Relaxed structures: Cmcm ZrGe2(021) on Cmcm ScGe2(021)

1 cell of ZrGe2(021) on 1 of ScGe2(021), with [100] along [100]; the film is strained by +1.5% and −0.9% in the plane and −0.1% along its normal. The learned potential PET-MAD placed the film on the substrate, for up to three pairs of terminations. DFT then relaxed up to 6 Å on each side of the interface, with the rest of the substrate held and the rest of the film rigid, and the same atoms of each slab alone.

The interface (32 Ge, 8 Sc and 8 Zr atoms), relaxed in r2SCAN+rVV10:
48
Lattice="3.8681 0 0 1.9341 8.3773 0 0 0 40.32" pbc="T T F"
Ge 1.934 5.189 7.163
Ge 1.939 1.398 7.721
Sc 3.869 6.969 8.26
Sc 3.869 3.429 8.505
Ge 3.872 0.536 9.161
Ge 1.934 5.342 9.608
Ge 1.934 2.995 10.526
Ge 3.868 8.031 10.992
Sc 3.868 5.204 11.645
Sc 3.868 1.605 11.977
Ge 1.934 7.151 12.632
Ge 1.934 3.733 13.021
Ge 1.934 1.376 13.946
Ge 3.868 6.336 14.336
Sc 3.867 3.467 15.018
Sc 1.938 8.252 15.333
Ge 1.94 5.383 16.007
Ge 1.938 1.99 16.391
Ge 3.872 7.994 17.302
Ge 3.871 4.613 17.695
Sc 3.872 1.757 18.383
Sc 1.941 6.529 18.689
Ge 1.945 3.689 19.332
Ge 1.938 0.279 19.744
Ge 3.878 6.269 20.638
Ge 3.877 2.887 21.026
Zr 3.866 0.096 21.768
Zr 1.947 4.827 22.04
Ge 1.943 2.054 22.708
Ge 3.872 7.011 23.111
Ge 3.879 4.625 24.022
Ge 3.875 1.236 24.402
Zr 1.935 6.826 25.124
Zr 1.947 3.171 25.385
Ge 1.942 0.396 26.092
Ge 3.876 5.375 26.486
Ge 3.877 2.978 27.386
Ge 1.942 7.958 27.78
Zr 1.94 5.189 28.458
Zr 1.941 1.52 28.701
Ge 3.876 7.119 29.445
Ge 3.874 3.824 29.917
Ge 3.875 1.396 30.711
Ge 1.945 6.221 31.299
Zr 1.94 3.409 31.86
Zr 3.876 8.232 32.052
Ge 3.88 5.498 32.853
Ge 3.877 1.631 33.178

The slab of Cmcm ScGe2(021) alone (16 Ge and 8 Sc atoms), relaxed in r2SCAN+rVV10:
24
Lattice="3.8681 0 0 1.9341 8.3773 0 0 0 25.92" pbc="T T F"
Ge 1.934 5.189 6.641
Ge 1.939 1.398 7.199
Sc 3.869 6.969 7.738
Sc 3.869 3.429 7.983
Ge 3.872 0.536 8.639
Ge 1.934 5.342 9.086
Ge 1.934 2.995 10.004
Ge 3.868 8.031 10.47
Sc 3.868 5.204 11.123
Sc 3.868 1.605 11.455
Ge 1.934 7.151 12.11
Ge 1.934 3.733 12.499
Ge 1.934 1.376 13.424
Ge 3.868 6.336 13.814
Sc 3.868 3.496 14.469
Sc 1.936 8.263 14.812
Ge 1.94 5.409 15.521
Ge 1.933 2.091 15.93
Ge 3.877 8.105 16.816
Ge 3.88 4.677 17.391
Sc 3.867 1.648 17.915
Sc 1.942 6.564 18.23
Ge 1.942 3.603 18.636
Ge 3.878 8.313 19.254

The strained slab of Cmcm ZrGe2(021) alone (16 Ge and 8 Zr atoms), relaxed in r2SCAN+rVV10:
24
Lattice="3.8681 0 0 1.9341 8.3773 0 0 0 25.6" pbc="T T F"
Ge 3.86 6.757 6.596
Ge 3.845 2.892 6.821
Zr 3.858 0.141 7.664
Zr 1.946 4.999 7.899
Ge 1.928 2.162 8.397
Ge 3.866 7.005 9.033
Ge 3.871 4.591 9.824
Ge 3.858 1.282 10.289
Zr 1.931 6.872 11.011
Zr 1.938 3.21 11.265
Ge 1.933 0.435 11.961
Ge 3.868 5.414 12.355
Ge 3.868 3.018 13.255
Ge 1.933 7.997 13.649
Zr 1.931 5.228 14.327
Zr 1.932 1.56 14.57
Ge 3.867 7.158 15.314
Ge 3.865 3.863 15.786
Ge 3.866 1.436 16.58
Ge 1.937 6.261 17.168
Zr 1.931 3.448 17.729
Zr 3.867 8.271 17.921
Ge 3.871 5.537 18.722
Ge 3.869 1.67 19.047
